Relaxed crystal structures

NiMnN2 (R-3m), relaxed in r2SCAN:
{"group": "R-3m", "cell": {"a": 2.895, "c": 14.386}, "sites": [["Ni", "3a", 0, 0, 0], ["Mn", "3b", 0, 0, 0.5], ["N", "6c", 0, 0, 0.2448]]}

CrBN2 (R-3m), relaxed in r2SCAN:
{"group": "R-3m", "cell": {"a": 3.08, "c": 14.385}, "sites": [["Cr", "3a", 0, 0, 0], ["B", "3b", 0, 0, 0.5], ["N", "6c", 0, 0, 0.4075]]}

SrMnN2 (R-3m), relaxed in r2SCAN:
{"group": "R-3m", "cell": {"a": 3.172, "c": 16.617}, "sites": [["Sr", "3a", 0, 0, 0], ["Mn", "3b", 0, 0, 0.5], ["N", "6c", 0, 0, 0.2278]]}
